Relaxed structures: Rb2TaF2Br4

In Rb2TaF2Br4, one Br atom in 16 (site 2 of 2) was replaced by Cl, Se or Te. All runs used one cell of 36 atoms, in which the atoms and the lattice relaxed.

Rb2TaF2Br4 (C2/m), relaxed in HSE06:
{"group": "C2/m", "cell": {"a": 9.83, "b": 10.707, "c": 7.084, "beta": 130.13}, "sites": [["Br", "4h", 0, 0.2423, 0.5], ["Br", "4i", 0.2195, 0.5, 0.0375], ["F", "4i", 0.1376, 0, 0.3966], ["Rb", "4g", 0, 0.2153, 0], ["Ta", "2c", 0, 0, 0.5]]}

Cl substituting for Br (site 2 of 2) in Rb2TaF2Br4 (C2/m), 1 in 16, relaxed in r2SCAN:
36
Lattice="0 10.5188 0 -0.2509 0 -10.7178 -9.4029 -5.2594 5.1561" pbc="T T T"
F -0.705 0 -8.551
Ta -2.553 0 -8.061
Br -2.554 2.595 -8.064
Br -2.554 7.924 -8.064
F -4.404 0 -7.575
Cl -2.047 0 -5.683
Br -6.793 5.259 -5.654
Rb -4.865 -2.212 -5.444
Br -7.73 0 -5.374
Rb -4.865 2.212 -5.444
Rb -0.143 2.985 -5.361
Rb -0.143 7.534 -5.361
Br -2.964 5.259 -5.273
F -5.363 0 -3.305
F -0.594 5.259 -3.198
Br -7.212 -2.599 -2.834
Ta -7.219 0 -2.833
Br -7.212 2.599 -2.834
Br -2.449 2.654 -2.74
Ta -2.447 5.259 -2.736
Br -2.449 7.864 -2.74
F -9.072 0 -2.374
F -4.299 5.259 -2.261
Br -6.707 0 -0.294
Br -1.93 5.259 -0.193
Rb -4.773 3.025 -0.106
Rb -4.773 7.494 -0.106
Br -7.637 5.259 -0.004
Br -2.848 0 0.12
F -5.237 5.259 2.032
Br -7.081 -2.662 2.53
Br -7.081 2.662 2.53
Ta -7.083 5.259 2.533
F -8.933 5.259 3.016
Rb -9.401 -3.023 5.156
Rb -9.401 3.023 5.156

Cl substituting for Br (site 2 of 2) in Rb2TaF2Br4 (C2/m), 1 in 16, relaxed in PBEsol:
36
Lattice="0 10.4506 0 -0.2342 0 -10.5629 -9.3516 -5.2253 5.095" pbc="T T T"
F -0.674 0 -8.416
Ta -2.525 0 -7.943
Br -2.527 2.579 -7.944
Br -2.527 7.872 -7.944
F -4.38 0 -7.476
Cl -2.029 0 -5.577
Br -6.758 5.225 -5.537
Rb -4.834 -2.225 -5.361
Rb -4.834 2.225 -5.361
Br -7.663 0 -5.312
Rb -0.136 2.937 -5.282
Rb -0.136 7.513 -5.282
Br -2.927 5.225 -5.216
F -5.31 0 -3.235
F -0.571 5.225 -3.13
Br -7.164 -2.581 -2.782
Ta -7.17 0 -2.782
Br -7.164 2.581 -2.782
Br -2.431 2.639 -2.694
Ta -2.428 5.225 -2.691
Br -2.431 7.812 -2.694
F -9.028 0 -2.347
F -4.285 5.225 -2.238
Br -6.675 0 -0.256
Br -1.931 5.225 -0.161
Rb -4.741 2.979 -0.095
Rb -4.741 7.472 -0.095
Rb 0.001 2.248 -0.001
Br -7.564 5.225 -0.02
Rb 0.001 8.203 -0.001
Br -2.821 0 0.096
F -5.188 5.225 2.035
Br -7.04 -2.644 2.504
Br -7.04 2.644 2.504
Ta -7.04 5.225 2.506
F -8.897 5.225 2.962

Cl substituting for Br (site 2 of 2) in Rb2TaF2Br4 (C2/m), 1 in 16, relaxed in HSE06:
36
Lattice="0 10.6381 0 -0.3878 0 -10.861 -9.627 -5.3191 5.1101" pbc="T T T"
F -0.888 0 -8.743
Ta -2.714 0 -8.189
Br -2.715 2.589 -8.187
Br -2.715 8.049 -8.187
F -4.547 0 -7.648
Br -7.062 5.319 -5.871
Cl -2.124 0 -5.84
Rb -5.092 -2.277 -5.573
Rb -5.092 2.277 -5.573
Br -8.039 0 -5.483
Rb -0.215 2.997 -5.435
Rb -0.215 7.641 -5.435
Br -3.132 5.319 -5.322
F -5.628 0 -3.471
F -0.719 5.319 -3.302
Br -7.467 -2.594 -2.958
Ta -7.47 0 -2.958
Br -7.467 2.594 -2.958
Br -2.563 2.72 -2.805
Ta -2.559 5.319 -2.8
Br -2.563 7.919 -2.805
F -9.311 0 -2.458
F -4.399 5.319 -2.287
Br -6.899 0 -0.437
Br -1.989 5.319 -0.273
Rb -4.925 3.035 -0.171
Rb -4.925 7.603 -0.171
Rb -0.001 2.292 -0.006
Br -7.877 5.319 -0.043
Rb -0.001 8.346 -0.006
Br -2.953 0 0.16
F -5.438 5.319 1.939
Br -7.268 -2.726 2.474
Br -7.268 2.726 2.474
Ta -7.271 5.319 2.476
F -9.108 5.319 2.999

Se substituting for Br (site 2 of 2) in Rb2TaF2Br4 (C2/m), 1 in 16, relaxed in r2SCAN:
36
Lattice="0 10.5096 0 -0.2664 0 -10.7688 -9.446 -5.2548 5.1677" pbc="T T T"
F -0.744 0 -8.611
Br -2.582 2.58 -8.119
Br -2.582 7.929 -8.119
Ta -2.509 0 -7.857
F -4.416 0 -7.677
Br -6.867 5.255 -5.696
Se -2.023 0 -5.56
Rb -4.954 -2.228 -5.483
Rb -4.954 2.228 -5.483
Br -7.827 0 -5.4
Br -3.005 5.255 -5.322
F -5.442 0 -3.347
F -0.626 5.255 -3.264
Br -7.287 -2.595 -2.866
Ta -7.293 0 -2.869
Br -7.287 2.595 -2.866
Br -2.467 2.659 -2.782
Ta -2.481 5.255 -2.788
Br -2.467 7.85 -2.782
F -9.141 0 -2.383
F -4.329 5.255 -2.316
Br -6.754 0 -0.334
Rb -9.563 -2.239 -0.204
Rb -9.563 2.239 -0.204
Br -1.948 5.255 -0.242
Rb -4.753 2.943 -0.114
Rb -4.753 7.566 -0.114
Rb -0.049 2.181 -0.028
Br -7.566 5.255 -0.014
Rb -0.049 8.329 -0.028
Br -2.836 0 0.164
F -5.224 5.255 2.098
Br -7.097 -2.658 2.531
Br -7.097 2.658 2.531
Ta -7.083 5.255 2.525
F -8.942 5.255 2.975

Se substituting for Br (site 2 of 2) in Rb2TaF2Br4 (C2/m), 1 in 16, relaxed in PBEsol:
36
Lattice="0 10.4213 0 -0.2476 0 -10.6179 -9.3946 -5.2107 5.1104" pbc="T T T"
F -0.71 0 -8.464
Br -2.558 2.569 -7.997
Br -2.558 7.852 -7.997
Ta -2.491 0 -7.745
F -4.401 0 -7.588
Br -6.821 5.211 -5.585
Rb -4.902 -2.22 -5.399
Se -2.032 0 -5.431
Rb -4.902 2.22 -5.399
Br -7.753 0 -5.334
Br -2.973 5.211 -5.271
F -5.384 0 -3.266
F -0.602 5.211 -3.216
Br -7.229 -2.577 -2.814
Ta -7.24 0 -2.815
Br -7.229 2.577 -2.814
Ta -2.458 5.211 -2.754
Br -2.441 2.634 -2.743
Br -2.441 7.788 -2.743
F -9.094 0 -2.358
F -4.308 5.211 -2.296
Br -6.733 0 -0.291
Rb -9.514 -2.261 -0.2
Rb -9.514 2.261 -0.2
Br -1.932 5.211 -0.223
Rb -4.716 2.888 -0.099
Rb -4.716 7.534 -0.099
Rb -0.049 2.18 -0.016
Br -7.512 5.211 -0.025
Rb -0.049 8.241 -0.016
Br -2.798 0 0.148
F -5.182 5.211 2.091
Br -7.06 -2.633 2.506
Br -7.06 2.633 2.506
Ta -7.045 5.211 2.499
F -8.906 5.211 2.935

Se substituting for Br (site 2 of 2) in Rb2TaF2Br4 (C2/m), 1 in 16, relaxed in HSE06:
36
Lattice="0 10.6221 0 -0.4089 0 -10.954 -9.6416 -5.3111 5.1364" pbc="T T T"
F -0.928 0 -8.795
Br -2.757 2.572 -8.29
Br -2.757 8.05 -8.29
Ta -2.675 0 -8.015
F -4.574 0 -7.807
Br -7.134 5.311 -5.936
Se -2.152 0 -5.738
Rb -5.168 -2.29 -5.631
Rb -5.168 2.29 -5.631
Br -8.126 0 -5.525
Br -3.177 5.311 -5.389
F -5.696 0 -3.529
F -0.746 5.311 -3.397
Br -7.529 -2.591 -3.008
Ta -7.534 0 -3.013
Br -7.529 2.591 -3.008
Br -2.574 2.717 -2.87
Ta -2.586 5.311 -2.871
Br -2.574 7.905 -2.87
F -9.365 0 -2.475
F -4.417 5.311 -2.349
Br -6.932 0 -0.491
Rb -9.807 -2.282 -0.316
Rb -9.807 2.282 -0.316
Br -1.985 5.311 -0.345
Rb -4.88 2.938 -0.177
Rb -4.88 7.684 -0.177
Rb -0.061 2.226 -0.048
Br -7.776 5.311 -0.047
Rb -0.061 8.396 -0.048
Br -2.9 0 0.203
F -5.396 5.311 2.021
Br -7.255 -2.718 2.486
Br -7.255 2.718 2.486
Ta -7.244 5.311 2.481
F -9.094 5.311 2.962

Te substituting for Br (site 2 of 2) in Rb2TaF2Br4 (C2/m), 1 in 16, relaxed in r2SCAN:
36
Lattice="0 10.6557 0 -0.2528 0 -10.7359 -9.5004 -5.3279 5.1663" pbc="T T T"
F -0.768 0 -8.616
Br -2.611 2.591 -8.131
Br -2.611 8.065 -8.131
Ta -2.542 0 -7.885
F -4.447 0 -7.733
Br -6.933 5.328 -5.647
Rb -5.01 -2.31 -5.492
Rb -5.01 2.31 -5.492
Br -7.853 0 -5.375
Te -2.033 0 -5.355
Br -3.011 5.328 -5.299
F -5.463 0 -3.31
F -0.63 5.328 -3.252
Br -7.315 -2.597 -2.843
Ta -7.311 0 -2.848
Br -7.315 2.597 -2.843
Ta -2.484 5.328 -2.762
Br -2.462 2.744 -2.743
Br -2.462 7.912 -2.743
F -9.159 0 -2.345
F -4.335 5.328 -2.309
Br -6.766 0 -0.309
Rb -9.582 -2.196 -0.192
Rb -9.582 2.196 -0.192
Br -1.951 5.328 -0.221
Rb -4.765 2.966 -0.099
Rb -4.765 7.69 -0.099
Rb -0.056 2.204 -0.023
Br -7.531 5.328 -0.017
Rb -0.056 8.451 -0.023
Br -2.841 0 0.104
F -5.25 5.328 2.169
Br -7.145 -2.728 2.531
Br -7.145 2.728 2.531
Ta -7.122 5.328 2.525
F -8.983 5.328 2.955

Te substituting for Br (site 2 of 2) in Rb2TaF2Br4 (C2/m), 1 in 16, relaxed in PBEsol:
36
Lattice="0 10.5472 0 -0.2401 0 -10.5982 -9.4443 -5.2736 5.11" pbc="T T T"
F -0.737 0 -8.481
Br -2.586 2.579 -8.018
Br -2.586 7.969 -8.018
Ta -2.524 0 -7.779
F -4.43 0 -7.642
Br -6.885 5.274 -5.552
Rb -4.96 -2.297 -5.421
Rb -4.96 2.297 -5.421
Br -7.785 0 -5.315
Br -2.979 5.274 -5.255
Te -2.038 0 -5.238
F -5.407 0 -3.239
F -0.607 5.274 -3.213
Br -7.257 -2.578 -2.8
Ta -7.259 0 -2.802
Br -7.257 2.578 -2.8
Br -2.436 2.707 -2.709
Ta -2.462 5.274 -2.735
Br -2.436 7.841 -2.709
F -9.111 0 -2.323
F -4.315 5.274 -2.296
Br -6.741 0 -0.276
Rb -9.534 -2.211 -0.198
Rb -9.534 2.211 -0.198
Br -1.934 5.274 -0.208
Rb -4.729 2.908 -0.089
Rb -4.729 7.639 -0.089
Rb -0.057 2.198 -0.012
Br -7.495 5.274 -0.026
Rb -0.057 8.349 -0.012
Br -2.807 0 0.099
F -5.21 5.274 2.152
Br -7.104 -2.694 2.505
Br -7.104 2.694 2.505
Ta -7.083 5.274 2.499
F -8.944 5.274 2.924

Te substituting for Br (site 2 of 2) in Rb2TaF2Br4 (C2/m), 1 in 16, relaxed in HSE06:
36
Lattice="0 10.7214 0 -0.4166 0 -10.9579 -9.687 -5.3607 5.1326" pbc="T T T"
F -0.983 0 -8.832
Br -2.825 2.578 -8.355
Br -2.825 8.144 -8.355
Ta -2.744 0 -8.089
F -4.64 0 -7.916
Br -7.22 5.361 -5.922
Rb -5.243 -2.356 -5.674
Rb -5.243 2.356 -5.674
Te -2.206 0 -5.578
Br -8.18 0 -5.512
Br -3.183 5.361 -5.384
F -5.73 0 -3.527
F -0.748 5.361 -3.403
Br -7.562 -2.591 -3.004
Ta -7.56 0 -3.009
Br -7.562 2.591 -3.004
Ta -2.587 5.361 -2.866
Br -2.562 2.777 -2.85
Br -2.562 7.945 -2.85
F -9.386 0 -2.44
F -4.419 5.361 -2.356
Br -6.936 0 -0.488
Rb -9.802 -2.246 -0.297
Rb -9.802 2.246 -0.297
Br -1.984 5.361 -0.344
Rb -4.887 2.954 -0.174
Rb -4.887 7.768 -0.174
Br -7.741 5.361 -0.051
Rb -0.071 2.244 -0.045
Rb -0.071 8.477 -0.045
Br -2.903 0 0.134
F -5.414 5.361 2.086
Br -7.289 -2.765 2.489
Br -7.289 2.765 2.489
Ta -7.274 5.361 2.483
F -9.129 5.361 2.936
